Relaxed structures from a DFT study of Ir on Al's site in InAl7N8 (Cm)

They can include metastable forms and reference structures, such as a clean host or a free molecule. Learned potentials proposed many of the starting structures, and made any amorphous part.

A periodic cell (Al27In4IrN32, charge -2), relaxed in r2SCAN:
64
Lattice="-5.0701 6.3149 5.4776 5.0701 6.3149 -5.4776 -5.1002 6.3149 -5.4806" pbc="T T T"
Al 0.026 10.915 -8.214
N -0.718 9.376 -7.463
Al -2.591 9.502 -7.323
Al -2.473 12.691 -7.338
Al -2.686 15.769 -7.347
N -0.619 12.117 -6.988
N -2.974 6.331 -5.471
N -3.138 9.511 -5.473
In -0.004 9.537 -5.505
N 2.1 9.518 -5.482
N -2.975 12.661 -5.47
N -3.145 15.793 -5.451
N 1.941 6.327 -5.449
Al -5.084 9.538 -5.445
Al -5.089 15.804 -5.442
In -5.092 6.398 -5.345
N -0.632 7.789 -4.577
Al -2.5 7.925 -4.545
Al 2.487 7.933 -4.469
N -5.818 8.148 -4.499
N -5.716 11.019 -4.515
Al -2.526 11.086 -4.523
Al -2.521 14.212 -4.528
N -5.729 14.331 -4.483
N -5.744 17.245 -4.464
N -0.663 11.146 -4.354
Al 0.002 4.749 -2.766
Al -0.204 7.901 -2.76
Al -5.078 11.045 -2.78
N -3.144 4.693 -2.749
N 1.905 4.765 -2.733
N 1.694 7.932 -2.735
N -2.801 7.976 -2.743
N -3.17 11.072 -2.709
Al -5.075 14.177 -2.743
N -3.159 14.23 -2.711
Al 0.005 11.098 -2.645
Ir -5.507 7.507 -2.497
N -5.893 9.56 -2.07
N -0.733 6.263 -1.997
Al -2.647 6.357 -1.864
N -0.678 12.671 -1.884
Al -2.47 3.17 -1.82
N -0.555 3.172 -1.818
Al -2.46 9.509 -1.828
N -0.552 9.537 -1.76
Al -7.578 12.642 -1.824
N -5.655 12.608 -1.84
Al -2.566 12.65 -1.807
In 0.034 6.365 -0.088
In -5.083 9.39 -0.15
N -3.112 6.333 0.05
N -2.968 9.486 0
Al -5.072 12.618 0.003
Al -5.039 6.274 0.144
Al -2.509 7.918 0.947
Al -7.574 11.059 0.929
N -5.697 11.12 0.949
Al -2.492 4.758 0.956
Al -2.529 11.059 0.954
N -5.715 7.78 1.051
N -3.169 4.796 2.759
Al -5.06 7.896 2.786
N -3.151 7.893 2.762

A periodic cell (Al27In4IrN32, charge -2, atomic moments summing to 1.6 μB), relaxed in r2SCAN:
64
Lattice="-5.0701 6.3149 5.4776 5.0701 6.3149 -5.4776 -5.1002 6.3149 -5.4806" pbc="T T T"
Al 0 10.957 -8.229
N -0.722 9.394 -7.468
Al -2.598 9.492 -7.329
Al -2.529 12.624 -7.297
Al -2.625 15.794 -7.327
N -0.724 12.136 -7.007
N -2.951 6.33 -5.474
Al -0.014 6.307 -5.468
Al -5.085 9.527 -5.454
N -3.133 9.515 -5.481
In -0.014 9.538 -5.51
N 2.092 9.511 -5.478
N -3.01 12.66 -5.454
N -3.159 15.791 -5.452
N 1.932 6.329 -5.448
Al -5.102 15.794 -5.447
In -5.07 6.378 -5.344
Al -2.5 7.931 -4.556
N -5.793 8.123 -4.553
N -0.622 7.8 -4.528
Al 2.54 7.931 -4.508
N -5.723 11.003 -4.503
Al -2.532 11.086 -4.518
Al -2.54 14.217 -4.516
N -5.738 14.326 -4.479
N -5.764 17.233 -4.481
N -0.666 11.154 -4.371
Al -0.027 4.755 -2.766
Al -0.069 7.889 -2.753
N -2.952 8.013 -2.774
Al -5.079 11.064 -2.759
N -3.155 4.691 -2.744
N 1.881 4.754 -2.737
N 1.844 7.889 -2.715
N -3.167 11.081 -2.706
Al 0.002 11.092 -2.662
Al -5.078 14.194 -2.74
N -3.166 14.232 -2.702
Ir -5.175 7.486 -2.471
N -0.751 6.307 -2.011
N -5.868 9.615 -2.013
Al -2.703 6.379 -1.877
N -0.678 12.652 -1.886
Al -2.478 3.172 -1.819
N -0.565 3.183 -1.824
Al -2.469 9.515 -1.833
N -0.547 9.495 -1.793
Al -7.577 12.638 -1.828
N -5.656 12.64 -1.836
Al -2.564 12.653 -1.804
In -0.009 6.352 -0.08
In -5.073 9.374 -0.131
N -2.957 9.481 -0.002
Al -5.071 6.302 0.111
N -3.121 6.322 0.053
Al -2.517 7.91 0.949
Al -7.573 11.053 0.932
Al -2.542 11.056 0.945
Al -2.502 4.75 0.958
N -5.7 11.126 0.956
N -5.742 7.779 1.065
N -3.172 4.783 2.76
Al -5.075 7.889 2.79
N -3.162 7.888 2.761

A periodic cell (Al27In4IrN32, charge -4), relaxed in r2SCAN:
64
Lattice="-5.0701 6.3149 5.4776 5.0701 6.3149 -5.4776 -5.1002 6.3149 -5.4806" pbc="T T T"
Al -0.015 11.047 -8.245
N -0.726 9.388 -7.509
Al -2.585 9.534 -7.339
Al -2.383 12.706 -7.349
Al -2.679 15.798 -7.327
N -0.698 11.949 -6.838
N -2.95 6.333 -5.472
Al -5.096 9.55 -5.455
N -3.142 9.54 -5.486
N 2.066 9.533 -5.475
In -0.042 9.615 -5.548
N -3.005 12.687 -5.468
N 1.91 6.338 -5.439
Al -5.115 15.776 -5.44
N -3.181 15.791 -5.439
In -5.076 6.384 -5.191
N -0.631 7.827 -4.581
Al -2.502 7.948 -4.564
N -5.845 8.182 -4.578
Al 2.511 7.941 -4.461
N -5.726 11.03 -4.508
Al -2.535 11.118 -4.517
Al -2.548 14.222 -4.508
N -5.742 14.298 -4.489
N -5.806 17.172 -4.497
N -0.688 11.162 -4.29
N -3.148 4.671 -2.761
Al -0.029 4.772 -2.783
Al -0.171 7.914 -2.772
N -2.864 8.042 -2.781
Al -5.107 11.075 -2.752
N 1.875 4.785 -2.735
N 1.717 7.953 -2.721
N -3.189 11.101 -2.694
Al -5.083 14.197 -2.748
N -3.171 14.233 -2.692
Al -0.013 11.116 -2.606
Ir -5.306 7.357 -2.544
N -0.803 6.299 -2.03
N -5.96 9.692 -1.999
Al -2.803 6.399 -1.898
Al -2.488 3.183 -1.81
N -0.571 3.205 -1.821
Al -2.479 9.531 -1.825
N -0.567 9.52 -1.764
Al -7.587 12.653 -1.821
N -5.669 12.657 -1.845
Al -2.561 12.666 -1.777
N -0.675 12.672 -1.809
In -5.088 9.269 -0.214
In 0.006 6.351 -0.134
N -2.984 9.481 0.001
Al -5.099 12.625 -0.001
Al -5.076 6.314 0.138
N -3.125 6.335 0.076
Al -7.561 11.048 0.927
N -5.688 11.102 0.93
Al -2.512 4.762 0.967
Al -2.522 7.918 0.953
Al -2.564 11.062 0.952
N -5.76 7.777 1.12
N -3.199 4.818 2.765
Al -5.083 7.898 2.832
N -3.171 7.91 2.771

A periodic cell (Al27In4IrN32, charge -3, atomic moments summing to 0.8 μB), relaxed in r2SCAN:
64
Lattice="-5.0701 6.3149 5.4776 5.0701 6.3149 -5.4776 -5.1002 6.3149 -5.4806" pbc="T T T"
Al -0.001 10.949 -8.223
N -0.735 9.373 -7.478
Al -2.601 9.522 -7.328
Al -2.424 12.71 -7.337
Al -2.674 15.782 -7.34
N -0.656 12.017 -6.92
N -2.973 6.338 -5.468
Al -0.023 6.311 -5.474
Al -5.102 9.547 -5.45
N -3.149 9.53 -5.477
N 2.073 9.535 -5.48
In -0.032 9.578 -5.519
N -2.997 12.677 -5.467
N 1.918 6.338 -5.443
Al -5.108 15.799 -5.441
N -3.167 15.796 -5.447
In -5.093 6.402 -5.273
N -0.641 7.811 -4.574
Al -2.511 7.942 -4.55
Al 2.494 7.946 -4.47
N -5.843 8.166 -4.548
N -5.731 11.03 -4.51
Al -2.539 11.106 -4.517
Al -2.542 14.221 -4.516
N -5.742 14.322 -4.484
N -5.777 17.221 -4.474
N -0.683 11.161 -4.323
N -3.159 4.693 -2.756
Al -0.02 4.768 -2.774
Al -0.185 7.914 -2.765
N -2.852 8.013 -2.76
Al -5.1 11.064 -2.764
N 1.884 4.785 -2.731
N 1.7 7.948 -2.734
N -3.187 11.091 -2.7
Al -5.088 14.185 -2.743
N -3.174 14.237 -2.698
Al -0.01 11.11 -2.625
Ir -5.413 7.452 -2.47
N -0.776 6.289 -2.013
N -5.919 9.621 -2.041
Al -2.728 6.388 -1.876
Al -2.488 3.185 -1.815
N -0.573 3.197 -1.822
Al -2.48 9.523 -1.826
N -0.569 9.532 -1.761
N -5.672 12.635 -1.839
Al -7.593 12.652 -1.821
Al -2.571 12.662 -1.791
N -0.684 12.673 -1.847
In -5.093 9.34 -0.172
In 0.012 6.362 -0.11
N -2.98 9.491 0.005
Al -5.071 6.301 0.138
N -3.129 6.343 0.065
Al -7.576 11.059 0.928
N -5.702 11.117 0.941
Al -2.512 4.768 0.961
Al -2.523 7.924 0.953
Al -2.554 11.067 0.956
N -5.748 7.783 1.094
N -3.189 4.808 2.765
Al -5.081 7.902 2.812
N -3.171 7.906 2.77

A periodic cell (Al27In4IrN32, charge -1, atomic moments summing to 0.8 μB), relaxed in r2SCAN:
64
Lattice="-5.0701 6.3149 5.4776 5.0701 6.3149 -5.4776 -5.1002 6.3149 -5.4806" pbc="T T T"
Al 0.012 10.924 -8.22
N -0.723 9.394 -7.453
Al -2.6 9.482 -7.323
Al -2.524 12.615 -7.296
Al -2.647 15.792 -7.332
N -0.653 12.205 -7.044
N -2.968 6.331 -5.473
Al -0.014 6.313 -5.461
Al -5.074 9.549 -5.455
N -3.133 9.507 -5.472
In -0.009 9.519 -5.498
N 2.098 9.51 -5.478
N -2.988 12.652 -5.46
N -3.15 15.793 -5.457
N 1.937 6.332 -5.445
In -5.083 6.387 -5.381
Al -5.1 15.8 -5.448
N -0.639 7.794 -4.515
Al -2.518 7.92 -4.538
Al 2.519 7.934 -4.508
N -5.786 8.143 -4.515
N -5.722 11.015 -4.508
Al -2.53 11.078 -4.517
Al -2.531 14.214 -4.522
N -5.736 14.336 -4.476
N -5.748 17.254 -4.473
N -0.663 11.148 -4.377
Al -0.016 4.748 -2.762
Al -5.067 11.067 -2.777
N -3.157 4.701 -2.737
N 1.893 4.751 -2.731
Al -0.069 7.886 -2.747
N 1.841 7.885 -2.715
N -3.004 7.96 -2.743
N -3.163 11.067 -2.708
Al -0.002 11.086 -2.663
Al -5.079 14.191 -2.737
N -3.165 14.232 -2.71
Ir -5.329 7.573 -2.527
N -5.855 9.577 -2.053
N -0.728 6.3 -2.002
Al -2.644 6.348 -1.856
N -0.685 12.658 -1.9
Al -2.478 3.168 -1.82
N -0.562 3.174 -1.819
Al -2.481 9.494 -1.833
N -0.557 9.49 -1.794
Al -7.579 12.638 -1.827
N -5.656 12.622 -1.83
Al -2.573 12.649 -1.81
In 0.011 6.365 -0.068
In -5.077 9.415 -0.116
N -3.124 6.326 0.042
N -2.963 9.482 -0.003
Al -5.054 6.281 0.136
Al -2.516 7.913 0.949
Al -7.586 11.06 0.934
Al -2.534 11.055 0.947
Al -2.499 4.755 0.955
N -5.725 7.783 1.04
N -5.709 11.133 0.961
N -3.17 4.78 2.76
Al -5.069 7.893 2.778
N -3.16 7.884 2.76

A periodic cell (Al27In4IrN32, charge -1, atomic moments summing to 2.4 μB), relaxed in r2SCAN:
64
Lattice="-5.0701 6.3149 5.4776 5.0701 6.3149 -5.4776 -5.1002 6.3149 -5.4806" pbc="T T T"
Al -0.028 10.998 -8.205
N -0.735 9.434 -7.452
Al -2.616 9.472 -7.32
Al -2.556 12.606 -7.288
Al -2.677 15.798 -7.307
N -0.705 12.374 -7.152
N -2.958 6.322 -5.478
Al -0.018 6.301 -5.462
N 1.921 6.312 -5.454
Al -5.111 9.503 -5.455
N -3.154 9.477 -5.463
In -0.008 9.511 -5.502
N 2.09 9.495 -5.478
In -5.077 6.358 -5.43
N -3.001 12.636 -5.447
Al -0.034 12.612 -5.414
Al -5.11 15.804 -5.429
N -3.175 15.79 -5.433
Al -2.478 7.902 -4.56
N -5.827 8.065 -4.565
N -0.604 7.788 -4.51
Al 2.504 7.91 -4.516
N -5.742 10.972 -4.487
Al -2.549 11.056 -4.514
Al -2.543 14.21 -4.52
N -5.753 14.331 -4.47
N -5.753 17.266 -4.467
N -0.679 11.152 -4.42
N -3.174 4.716 -2.721
Al -0.012 4.738 -2.748
N 1.887 4.738 -2.727
N -2.841 7.949 -2.739
Al -0.044 7.875 -2.732
N 1.876 7.866 -2.701
N -3.183 11.045 -2.702
Al -5.101 11.059 -2.744
Al -0.01 11.088 -2.699
Al -5.093 14.217 -2.731
N -3.179 14.23 -2.71
Ir -4.936 7.782 -2.594
N -0.69 6.288 -1.971
N -5.918 9.629 -1.953
N -0.707 12.641 -1.934
Al -2.494 3.162 -1.822
N -0.579 3.162 -1.83
Al -2.58 6.316 -1.833
Al -2.445 9.508 -1.81
N -0.528 9.496 -1.792
Al -7.582 12.63 -1.834
N -5.662 12.647 -1.831
Al -2.59 12.64 -1.816
In -5.069 9.427 -0.08
N -3.14 6.317 0.03
In 0.006 6.337 -0.024
N -2.95 9.483 0.008
Al -2.53 7.902 0.949
Al -7.594 11.053 0.945
Al -2.521 4.739 0.958
N -5.739 7.78 1.023
N -5.719 11.142 0.988
Al -2.533 11.057 0.954
N -3.187 4.779 2.754
Al -5.086 7.879 2.761
N -3.172 7.876 2.758

A periodic cell (Al27In4IrN32, charge +1, atomic moments summing to 0.8 μB), relaxed in r2SCAN:
64
Lattice="-5.0701 6.3149 5.4776 5.0701 6.3149 -5.4776 -5.1002 6.3149 -5.4806" pbc="T T T"
Al 0.001 10.952 -8.203
N -0.737 9.441 -7.424
Al -2.618 9.46 -7.302
Al -2.551 12.58 -7.266
Al -2.692 15.814 -7.29
N -0.591 12.45 -7.174
In -5.083 6.336 -5.471
N -2.979 6.319 -5.461
Al -5.085 9.549 -5.47
In -0.013 9.488 -5.475
N 2.094 9.485 -5.463
In -5.087 12.669 -5.487
Al -0.034 6.318 -5.437
N 1.919 6.322 -5.437
N -3.156 9.477 -5.441
N -2.98 12.628 -5.448
Al 0.002 12.601 -5.351
Al -5.12 15.797 -5.423
N -3.168 15.791 -5.438
N -0.655 7.788 -4.453
Al -2.529 7.892 -4.541
Al 2.484 7.911 -4.528
N -5.791 8.091 -4.532
N -5.741 10.981 -4.477
Al -2.542 11.052 -4.504
Al -2.542 14.208 -4.512
N -5.754 14.336 -4.453
N -5.75 17.277 -4.453
N -0.674 11.147 -4.419
Al -5.077 11.103 -2.754
N -3.171 4.699 -2.707
Al -0.018 4.748 -2.727
N 1.895 4.741 -2.705
N -3.126 7.873 -2.69
Al -0.008 7.868 -2.712
N 1.94 7.862 -2.689
N -3.181 11.032 -2.696
Al -0.023 11.073 -2.692
Al -5.095 14.218 -2.716
N -3.182 14.222 -2.706
Ir -5.187 7.844 -2.646
N -0.71 6.31 -1.96
N -5.865 9.597 -1.975
N -0.718 12.643 -1.939
Al -2.494 3.145 -1.813
N -0.576 3.163 -1.814
Al -2.587 6.265 -1.791
Al -2.485 9.492 -1.796
N -0.566 9.465 -1.796
Al -7.591 12.635 -1.82
N -5.668 12.639 -1.806
Al -2.602 12.637 -1.811
In -5.072 9.478 -0.008
N -2.965 9.477 0.018
N -3.139 6.312 0.051
Al -2.521 4.736 0.972
N -5.73 7.789 1.015
Al -2.529 7.899 0.971
Al -7.61 11.054 0.961
Al -2.533 11.057 0.968
N -5.734 11.162 1.008
N -3.186 4.767 2.773
Al -5.082 7.885 2.767
N -3.174 7.875 2.774

A periodic cell (Al27In4IrN32, charge +3, atomic moments summing to 0.8 μB), relaxed in r2SCAN:
64
Lattice="-5.0701 6.3149 5.4776 5.0701 6.3149 -5.4776 -5.1002 6.3149 -5.4806" pbc="T T T"
Al 0.004 10.948 -8.233
N -0.734 9.47 -7.416
Al -2.618 9.465 -7.307
Al -2.615 12.601 -7.281
N -0.585 12.592 -7.256
Al -2.743 15.801 -7.274
N -2.982 6.316 -5.466
Al -5.066 9.55 -5.488
In 0.01 9.478 -5.474
N 2.128 9.462 -5.452
N -2.974 12.624 -5.459
In -5.091 12.651 -5.469
Al -0.034 6.317 -5.436
N 1.918 6.311 -5.44
N -3.158 9.474 -5.444
Al -5.122 15.78 -5.422
N -3.17 15.79 -5.433
Al -2.515 7.892 -4.592
N -0.66 7.788 -4.452
Al 2.436 7.879 -4.521
N -5.769 8.035 -4.462
Al -2.534 11.05 -4.514
Al -2.553 14.208 -4.507
N -5.757 17.272 -4.462
N -5.739 10.938 -4.449
N -0.662 11.152 -4.45
N -5.75 14.323 -4.446
N -3.182 4.708 -2.702
N 1.893 4.749 -2.704
Al -0.023 4.754 -2.718
Ir -5.154 7.902 -2.678
N -3.19 7.904 -2.712
Al -0.025 7.875 -2.711
N 1.916 7.869 -2.693
N -3.172 11.032 -2.7
Al -5.051 11.126 -2.744
Al -0.018 11.072 -2.713
Al -5.094 14.227 -2.708
N -3.187 14.226 -2.704
N -5.837 9.516 -1.96
N -0.722 12.646 -1.955
N -0.723 6.319 -1.948
Al -2.494 3.137 -1.813
N -0.575 3.161 -1.806
Al -2.579 6.234 -1.768
Al -2.462 9.536 -1.774
N -0.564 9.472 -1.801
Al -7.586 12.636 -1.828
N -5.667 12.632 -1.8
Al -2.607 12.647 -1.815
N -3.145 6.307 0.05
N -2.959 9.473 0.02
In 0.033 12.585 -0.046
Al -5.062 6.311 0.147
In -5.046 9.489 0.074
Al -2.522 4.722 0.981
N -5.739 7.794 1.019
Al -2.52 7.894 0.978
Al -7.617 11.052 0.961
Al -2.535 11.058 0.97
N -5.745 11.17 1.014
N -3.172 4.756 2.779
Al -5.076 7.888 2.769
N -3.17 7.876 2.773

A periodic cell (Al27In4IrN32, charge -1, atomic moments summing to 2.4 μB), relaxed in r2SCAN:
64
Lattice="-5.0701 6.3149 5.4776 5.0701 6.3149 -5.4776 -5.1002 6.3149 -5.4806" pbc="T T T"
Al -0.024 11.009 -8.238
N -0.731 9.442 -7.487
Al -2.624 9.467 -7.373
Al -2.516 12.591 -7.321
N -0.611 12.579 -7.318
Al -2.622 15.763 -7.323
N -3.284 9.675 -5.633
In -0.023 9.438 -5.521
N 2.114 9.448 -5.517
N -2.967 12.626 -5.49
Al -0.023 12.594 -5.476
N -3.159 15.738 -5.47
Al -5.102 15.765 -5.465
Al 2.503 7.859 -4.556
Al -2.542 11.029 -4.561
Al -2.533 14.183 -4.554
N -0.409 7.696 -4.505
N -5.778 7.983 -4.497
Ir -2.553 8.004 -4.505
N -5.773 10.918 -4.495
N -0.663 11.135 -4.498
N -5.744 14.288 -4.504
N -5.73 17.243 -4.503
Al -0.008 4.725 -2.769
N 1.904 4.749 -2.779
Al -5.096 10.997 -2.768
Al -0.009 11.036 -2.755
Al -5.094 14.192 -2.761
N -3.18 4.688 -2.744
Al 0.015 7.84 -2.741
N 1.931 7.842 -2.712
Al -5.133 7.878 -2.738
N -3.181 11.005 -2.745
N -3.18 14.194 -2.749
N -3.282 7.881 -2.481
N -0.714 6.279 -1.985
N -5.816 9.457 -1.988
N -0.701 12.603 -1.993
Al -2.507 3.126 -1.864
N -0.601 3.125 -1.877
Al -7.565 12.588 -1.893
N -5.643 12.593 -1.874
Al -2.583 12.598 -1.867
Al -2.604 6.275 -1.832
Al -2.478 9.443 -1.85
N -0.556 9.442 -1.836
In -5.031 9.425 -0.057
N -8.031 12.447 -0.125
Al -0.058 3.147 -0.017
N -3.146 6.265 0.02
In 0.029 6.275 -0.031
N -2.926 9.46 -0.002
In -10.102 12.63 -0.032
Al -5.066 12.554 -0.025
N -3.111 12.58 -0.032
Al -2.541 4.693 0.927
Al -2.521 7.862 0.916
Al -7.594 11.004 0.921
Al -2.502 11.037 0.915
N -5.723 7.751 0.972
N -5.718 11.103 0.968
N -3.174 4.707 2.718
Al -5.079 7.847 2.717
N -3.163 7.852 2.722

A periodic cell (Al27In4IrN32, charge -2), relaxed in r2SCAN:
64
Lattice="-5.0701 6.3149 5.4776 5.0701 6.3149 -5.4776 -5.1002 6.3149 -5.4806" pbc="T T T"
Al -0.046 11.053 -8.181
N -0.764 9.485 -7.452
Al -2.657 9.524 -7.312
Al -2.567 12.643 -7.271
N -0.659 12.627 -7.27
Al -2.687 15.83 -7.264
N -3.29 9.775 -5.614
N 1.922 6.326 -5.466
In -4.969 6.402 -5.454
In -0.126 9.447 -5.466
N 2.031 9.472 -5.452
Al -5.104 9.515 -5.441
In -5.073 12.617 -5.424
Al -0.036 12.634 -5.436
N -2.977 12.709 -5.433
Al -5.116 15.826 -5.416
N -3.181 15.82 -5.406
N -0.545 7.685 -4.507
Al 2.487 7.909 -4.514
N -5.801 8.041 -4.455
Al -2.576 11.072 -4.537
N -0.69 11.175 -4.45
N -5.758 14.344 -4.462
Al -2.544 14.257 -4.504
N -5.723 17.325 -4.466
N -5.814 10.944 -4.44
Ir -2.55 7.592 -3.968
N 1.898 4.805 -2.751
N -3.22 4.671 -2.657
Al -0.006 4.753 -2.703
Al -5.232 7.948 -2.672
Al -0.074 7.853 -2.715
N 1.874 7.901 -2.685
Al -5.124 11.031 -2.726
N -3.204 11.073 -2.706
Al -0.033 11.088 -2.71
Al -5.101 14.25 -2.723
N -3.19 14.237 -2.701
N -3.432 8.005 -2.227
Al -2.598 6.322 -1.86
N -0.679 6.286 -1.881
N -5.889 9.526 -1.922
N -5.649 12.639 -1.865
N -0.713 12.648 -1.925
Al -7.564 12.651 -1.892
Al -2.533 3.153 -1.787
N -0.623 3.153 -1.815
Al -2.503 9.54 -1.792
N -0.573 9.494 -1.791
Al -2.602 12.652 -1.818
N -7.95 12.539 -0.12
In -5.031 9.459 -0.018
Al -5.099 12.565 -0.009
N -3.159 6.302 0.059
N -2.925 9.536 0.063
Al -2.537 7.91 0.943
Al -2.581 4.729 0.959
N -5.732 7.795 1.02
Al -7.586 11.119 1.022
N -5.707 11.123 1.028
Al -2.503 11.112 0.964
N -3.182 7.906 2.749
N -3.209 4.77 2.759
Al -5.096 7.891 2.767

A periodic cell (Al55In8IrN64, atomic moments summing to 1.6 μB), relaxed in r2SCAN:
128
Lattice="-10.1702 -6.3149 -0.003 10.1702 -6.3149 0.003 0.0301 -6.3149 10.9582" pbc="T T T"
N -2.943 -9.484 0.007
Al -0.068 -9.432 0.016
Al -5.098 -6.377 0.004
N -3.157 -6.325 0.02
In 0.011 -6.316 0.003
N 2.121 -6.287 0.008
Al 5.066 -6.328 0.039
N 7.021 -6.317 0.032
In -5.108 -3.187 0.011
N -2.985 -3.163 0.009
Al -0.018 -3.161 0.039
N 1.931 -3.174 0.028
Al -2.514 -11.062 0.958
Ir 2.463 -11.049 0.975
N -0.609 -10.935 1.02
N -0.684 -7.99 1.029
Al -7.594 -7.935 0.959
Al -2.549 -7.893 0.964
Al 2.54 -7.859 0.96
Al 7.633 -7.901 0.957
N -5.721 -7.821 1.015
N 4.424 -7.794 1.018
N -5.682 -4.937 1.029
N 4.433 -4.865 1.023
Al -2.542 -4.74 0.953
Al 2.553 -4.734 0.959
N -0.665 -4.623 1.016
N -0.656 -1.689 1.012
N -3.166 -11.07 2.761
Al 5.078 -11.085 2.793
Al -0.025 -11.022 2.797
N -8.257 -7.907 2.759
Al -5.09 -7.881 2.762
N -3.184 -7.874 2.77
Al -0.016 -7.904 2.762
N 1.902 -7.898 2.771
Al 5.081 -7.879 2.759
N 6.994 -7.877 2.765
N -3.18 -4.758 2.765
Al 5.085 -4.759 2.76
Al -0.009 -4.716 2.757
N 1.91 -4.712 2.766
Al -0.005 -1.595 2.755
N 1.867 -10.997 2.983
N -0.726 -9.456 3.534
N -5.793 -6.329 3.54
N 4.38 -6.317 3.526
N -0.708 -3.155 3.523
Al -2.491 -12.634 3.656
N -0.576 -12.635 3.668
Al 2.496 -12.638 3.683
Al -7.574 -9.471 3.652
N -5.651 -9.479 3.667
Al -2.605 -9.467 3.658
N 4.523 -9.473 3.671
Al 7.575 -9.473 3.653
Al 2.607 -9.431 3.696
Al -2.492 -6.317 3.658
N -0.574 -6.307 3.67
Al 2.488 -6.306 3.654
In -5.06 -12.628 5.477
N -2.951 -12.629 5.486
Al -0.003 -12.63 5.519
N 1.945 -12.639 5.526
In -10.147 -9.471 5.473
N -8.035 -9.469 5.478
Al -5.091 -9.475 5.519
N -3.143 -9.473 5.508
In 0.032 -9.468 5.479
N 2.139 -9.454 5.516
Al 5.085 -9.475 5.521
N 7.034 -9.475 5.508
In -5.06 -6.324 5.493
N -2.951 -6.319 5.489
Al -0.007 -6.313 5.517
N 1.948 -6.307 5.505
Al -2.518 -14.208 6.431
Al 2.565 -14.209 6.436
Al -2.515 -11.05 6.434
Al 7.65 -11.056 6.438
Al -7.605 -11.042 6.426
Al 2.563 -11.047 6.439
Al -2.52 -7.895 6.439
Al 2.571 -7.887 6.435
N -0.645 -14.095 6.49
N -0.638 -11.161 6.493
N -5.728 -10.939 6.494
N 4.444 -10.939 6.495
N -5.727 -8.016 6.502
N 4.45 -8.008 6.491
N -0.644 -7.778 6.495
N -0.644 -4.848 6.492
N -3.157 -14.231 8.238
Al 0.009 -14.188 8.23
N 1.922 -14.178 8.224
N -8.247 -11.063 8.23
Al 0.011 -11.067 8.238
N 1.925 -11.065 8.246
Al 10.176 -11.068 8.236
Al -5.066 -11.033 8.232
N -3.154 -11.034 8.241
Al 5.089 -11.041 8.236
N 7.004 -11.04 8.244
Al -5.078 -7.918 8.244
N -3.162 -7.914 8.248
Al 0.011 -7.875 8.234
N 1.926 -7.885 8.223
Al 5.105 -7.922 8.226
N -0.689 -12.63 9.005
N -5.782 -9.482 9.01
N 4.4 -9.475 9.004
N -0.69 -6.312 9.005
Al -2.48 -15.792 9.121
N -0.575 -15.787 9.123
Al 2.494 -15.769 9.11
Al -7.534 -12.639 9.061
N -5.62 -12.639 9.116
Al -2.576 -12.633 9.128
Al 2.606 -12.628 9.135
N 4.531 -12.635 9.149
Al 7.592 -12.632 9.136
Al -2.478 -9.474 9.137
N -0.555 -9.469 9.148
Al 2.507 -9.471 9.133
N -7.986 -12.781 10.845
N 1.859 -15.602 10.889
In -10.102 -12.641 10.946
In 5.142 -9.506 10.952
